Relaxed crystal structures

La3Co2Al3 (C2/m), relaxed in r2SCAN:
{"group": "C2/m", "cell": {"a": 16.234, "b": 4.485, "c": 4.967, "beta": 99.83}, "sites": [["La", "2a", 0, 0, 0], ["La", "4i", 0.1651, 0, 0.5571], ["Co", "4i", 0.2081, 0, 0.0708], ["Al", "2d", 0, 0.5, 0.5], ["Al", "4i", 0.3526, 0, 0.9735]]}

La3Co2Al3 (Cmcm), relaxed in r2SCAN:
{"group": "Cmcm", "cell": {"a": 4.659, "b": 10.413, "c": 14.515}, "sites": [["La", "8f", 0, 0.4061, 0.1129], ["La", "4c", 0, 0.0548, 0.25], ["Co", "8f", 0, 0.7029, 0.0816], ["Al", "8f", 0, 0.124, 0.0367], ["Al", "4c", 0, 0.7482, 0.25]]}

CoCu3Al4 (Im-3m), relaxed in r2SCAN:
{"group": "Im-3m", "cell": {"a": 5.836}, "sites": [["Co", "2a", 0, 0, 0], ["Cu", "6b", 0, 0.5, 0.5], ["Al", "8c", 0.25, 0.25, 0.25]]}

Co4Al3Si (P4/mmm), relaxed in r2SCAN:
{"group": "P4/mmm", "cell": {"a": 2.798, "c": 11.334}, "sites": [["Co", "2g", 0, 0, 0.1271], ["Co", "2g", 0, 0, 0.3852], ["Al", "1c", 0.5, 0.5, 0], ["Al", "2h", 0.5, 0.5, 0.2524], ["Si", "1d", 0.5, 0.5, 0.5]]}

LiHf2Al3 (R-3m), relaxed in r2SCAN:
{"group": "R-3m", "cell": {"a": 5.329, "c": 12.487}, "sites": [["Hf", "6c", 0, 0, 0.3776], ["Li", "3a", 0, 0, 0], ["Al", "9d", 0.5, 0, 0.5]]}
